Relaxed surfaces of Mg2ScSbO6 (R3)

Miller indices refer to the conventional cell with roughly a = 5.2 Å, c = 14.1 Å. A slab's termination, or an adsorbate's site, needn't be the most stable one. Unless it was free, the lattice is the bulk crystal's, which may come from another functional.

A (0001) slab (6 Mg, 18 O, 3 Sb and 3 Sc atoms), relaxed in r2SCAN with the first 10 atoms held:
30
Lattice="5.2049 0 0 -2.6025 4.5076 0 0 0 28.2611" pbc="T T F"
Sc 0 3.005 12.128
O -0.75 1.337 13.043
O 1.82 3.19 13.043
O -1.07 4.489 13.043
Mg 2.602 1.503 13.862
Sb 0 0 14.364
O 3.49 0.152 15.319
O 0.989 1.409 15.319
O 3.328 2.946 15.319
Mg 0 3.005 16.133
O 1.887 0.104 8.327
O 4.172 1.582 8.327
O 1.749 2.822 8.327
Sc 0 0 8.747
Mg 0 3.005 9.145
Sb 2.602 1.503 9.493
O 0.826 1.506 10.483
O -1.711 3.039 10.483
O 0.885 4.47 10.483
Mg 0 0 11.634
Sc 2.602 1.503 16.939
O -0.76 1.661 17.688
O 1.544 3.019 17.688
O -0.784 4.335 17.688
Mg 0 0 18.84
Sb 0 3.005 19.041
O 0.759 1.511 19.98
O -1.674 3.095 19.98
O 0.915 4.409 19.98
Mg 2.602 1.503 20.405

A (10-14) slab (8 Mg, 24 O, 4 Sb and 4 Sc atoms), relaxed in r2SCAN with the first 18 atoms held:
40
Lattice="5.2049 0 0 0 7.6162 0 0 0 25.8795" pbc="T T F"
O 4.422 6.273 10.921
O 0.888 2.452 10.991
Mg 0 0.491 11.312
Mg 0 4.257 11.365
Sb 2.602 1.985 11.838
Sc 2.602 5.856 11.757
O 3.328 3.804 12.043
O 1.853 0.119 12.059
O 4.135 1.189 12.892
O 0.989 5.017 12.987
O 1.82 2.213 13.69
O 3.49 6.009 13.759
Mg 2.602 0.198 14.134
Mg 2.602 4.048 14.08
Sc 0 1.797 14.525
Sb 0 5.542 14.607
O 4.455 3.676 14.828
O 0.726 7.361 14.812
O 1.018 5.482 7.553
O 1.967 2.557 8.251
O 3.48 6.568 8.294
Mg 2.542 4.586 8.449
Mg 2.555 0.632 8.711
Sc 0.241 2.386 9.005
Sb 5.176 6.034 9.008
O 0.672 0.29 9.263
O 4.419 4.139 9.263
O 1.513 5.224 10.231
O 3.615 1.435 10.283
O 1.502 4.725 15.733
O 3.595 0.978 15.764
O 4.459 5.736 16.574
O 0.891 1.972 16.692
Mg 5.008 3.645 16.792
Mg 5.184 0.049 16.961
Sc 2.617 5.42 17.197
Sb 2.661 1.447 17.413
O 3.174 3.419 17.633
O 1.796 7.2 17.599
O 4.085 0.811 18.461

A (2-1-16) slab (12 Mg, 36 O, 6 Sb and 6 Sc atoms), relaxed in r2SCAN with the first 20 atoms held:
60
Lattice="7.6162 0 0 -3.557 8.2838 0 0 0 24.305" pbc="T T F"
O 2.452 6.022 10.929
O 5.017 0.353 11.038
O 3.804 3.37 11.106
Sc -1.76 4.15 11.078
Sb 1.985 4.123 11.155
O -1.344 7.62 11.422
Mg 0.491 6.751 11.529
O 1.189 2.326 11.636
O 0.119 4.755 11.614
Mg 4.257 6.734 11.579
O 6.009 2.644 12.669
Sc 1.797 0.772 12.818
O 5.017 5.259 12.777
O 3.804 8.276 12.845
Sb 5.542 0.744 12.895
O 2.213 4.241 13.162
Mg 0.198 3.355 13.319
Mg 4.048 3.373 13.268
O 3.676 1.377 13.354
O 1.189 7.232 13.376
O -1.088 4.439 7.369
O 0.324 2.049 7.479
O -2.057 7.077 7.6
O 4.157 3.263 7.717
Sc 2.235 2.514 7.848
Sb 6.091 2.623 7.77
Mg 4.523 5.373 7.862
O 2.522 5.905 7.909
O 5.328 0.878 8.096
Mg 0.609 5.262 8.151
Sc 2.328 7.407 9.144
O 2.484 1.138 9.21
O 1.423 3.685 9.284
O 0.254 6.783 9.364
Sb -1.61 7.446 9.383
O 6.25 2.702 9.717
Mg 4.301 1.745 9.931
Mg 0.414 1.771 9.915
O -2.392 5.641 9.887
O -3.456 8.116 9.878
O -1.604 7.534 14.429
O 1.005 1.926 14.501
O -0.277 4.816 14.548
Sc 1.699 5.774 14.579
Sb -2.057 5.635 14.653
O 5.821 0.863 14.931
O 4.675 3.799 15.074
O 3.661 6.281 15.095
Mg -3.504 8.249 15.107
Mg 0.142 8.212 15.305
Sc 5.432 2.332 16.154
O 0.904 6.628 16.164
O 3.431 1.678 16.444
Sb 1.469 2.211 16.381
O 1.979 4.108 16.557
Mg 3.743 4.994 16.59
Mg -0.032 4.98 16.705
O -1.95 5.506 16.659
O 0.839 0.516 16.867
O -0.378 2.981 16.86

A (01-12) slab (6 Mg, 18 O, 3 Sb and 3 Sc atoms), relaxed in r2SCAN with the first 10 atoms held:
30
Lattice="5.2049 0 0 0 5.5602 0 0 0 24.8425" pbc="T T F"
O 0.726 2.679 11.243
O 1.853 5.454 11.367
Mg 2.602 3.395 11.633
Mg 0 0.672 11.669
O 3.592 1.848 12.536
O 4.135 4.721 12.507
Sb 2.602 0.282 13.205
Sc 0 3.15 13.261
O 0.888 1.169 13.593
O 1.82 4.019 13.6
O 4.347 2.207 7.64
O 3.385 4.98 7.608
Mg 5.096 0.287 7.91
Mg 2.649 3.154 7.919
O 1.507 1.591 8.619
O 0.973 4.257 8.675
Sc 2.63 0.023 9.359
Sb 5.174 2.701 9.363
O 4.44 0.872 9.878
O 3.485 3.573 9.885
O 3.327 0.245 15.085
O 4.415 2.982 15.183
Mg 0.039 0.928 15.403
Mg 2.544 3.741 15.457
O 1.504 2.241 16.409
O 0.989 4.95 16.41
Sc 2.707 0.634 16.984
Sb 5.097 3.363 16.976
O 3.475 4.344 17.403
O 4.35 1.614 17.499

A (11-26) slab (12 Mg, 36 O, 6 Sb and 6 Sc atoms), relaxed in r2SCAN with the first 29 atoms held:
60
Lattice="7.6162 0 0 -3.557 8.2838 0 0 0 26.2994" pbc="T T F"
O 0.621 5.193 10.737
Sc -1.258 6.001 10.772
O 1.691 2.16 10.929
O -0.841 7.995 10.951
O 1.962 7.447 11.891
O 4.306 1.683 11.999
Mg 4.759 3.679 12.011
Mg 0.993 3.697 12.061
O 2.954 4.64 12.067
Sb 2.487 1.068 12.435
O 0.621 0.287 12.477
Sc 6.359 1.095 12.512
O -0.841 3.09 12.691
O -1.866 5.538 12.669
O 1.962 2.542 13.63
O 0.749 5.061 13.739
Mg -2.564 7.075 13.801
Mg 1.202 7.057 13.75
O -0.603 8.019 13.807
O 4.68 3.665 14.217
Sb -1.07 4.446 14.174
Sc 2.802 4.473 14.251
O 5.75 0.633 14.409
O 3.218 6.468 14.431
O -1.595 5.92 15.37
O 0.749 0.156 15.478
Mg 1.202 2.151 15.49
Mg 5.052 2.169 15.541
O -0.603 3.113 15.546
O 5.39 3.684 7.495
O 0.364 3.091 8.575
Mg 4.745 5.229 8.592
Mg 0.563 5.334 8.641
O -1.17 6.129 8.771
O 4.162 1.799 9.03
Sb 6.028 2.69 8.954
Sc 2.377 2.743 9.121
O 2.809 4.622 9.112
O 1.677 6.977 9.176
Mg 4.557 0.242 10.19
O 6.54 1.219 10.185
O 5.517 4.026 10.253
O 4.289 6.592 10.254
Mg 0.651 0.222 10.411
Sb 2.471 5.992 10.653
Sc -0.753 7.865 15.841
Sb 2.992 7.826 15.988
O 2.115 4.042 16.094
O 1.075 7.071 16.102
O 3.202 1.539 16.247
O 6.095 1.092 17.047
Mg 5.192 5.396 17.217
O 4.756 3.441 17.318
O 3.52 6.489 17.263
Mg 1.42 5.528 17.474
Sc -0.713 2.979 17.634
Sb 2.851 3.03 17.593
O 1.12 2.129 17.692
O -0.541 4.936 17.836
O 2.473 4.359 18.84

A (10-17) slab (12 Mg, 36 O, 6 Sb and 6 Sc atoms), relaxed in r2SCAN with the first 24 atoms held:
60
Lattice="5.2049 0 0 -2.6025 11.5112 0 0 0 26.7195" pbc="T T F"
O 1.853 6.359 11.391
Sc 2.602 4.463 11.549
O 0.888 0.974 11.625
Mg 0 2.817 11.554
O -1.07 7.598 11.942
O 3.328 2.54 12.321
Mg 2.602 10.659 12.408
O 1.82 8.785 12.47
Sb 2.602 0.725 12.56
O 0.989 3.944 12.946
O -0.75 10.478 13.223
Mg 2.602 6.935 13.386
Sc 0 8.582 13.381
O 3.49 5.093 13.456
O 4.135 0.205 13.774
Mg 2.602 3.266 14.24
O 0.726 6.658 14.153
O 1.82 1.392 14.302
Sb 0 4.843 14.392
O -1.613 8.063 14.778
O 4.455 3.085 15.055
Sc 0 1.189 15.213
Mg 0 11.054 15.218
O 0.888 9.211 15.288
O 0.993 2.802 7.629
O 3.526 4.099 8.016
Mg 2.646 5.768 8.301
O 0.768 5.645 8.63
Mg 2.599 2.334 8.676
Sb 0.029 3.864 8.866
O 2.028 0.347 8.951
O 3.501 7.223 9.259
O 4.427 2.123 9.629
Sc 0.285 0.427 9.698
O 0.904 8.473 9.824
Mg -0.015 10.183 9.877
O 1.537 3.386 10.24
Mg -0.005 6.619 10.242
O -1.907 9.946 10.471
O -0.803 4.641 10.653
Sb 2.578 8.105 10.689
O 1.023 11.298 11.214
O 1.502 4.305 15.662
Mg -0.005 7.379 15.986
O -0.726 5.482 16.242
O -1.686 10.708 16.218
Sb 2.595 8.878 16.31
O 3.492 0.588 16.709
Sc 2.616 5.365 16.873
O 1.772 7.144 16.867
Mg -0.214 3.569 16.966
O 0.835 1.921 17.202
O -1.035 8.34 17.416
O 3.134 3.599 17.82
O 1.797 9.759 17.944
Sc -0.134 10.019 17.861
Mg 5.102 0.181 18.121
Sb 2.589 1.686 18.142
O 1.704 0.024 18.861
O 4.065 1.408 19.262
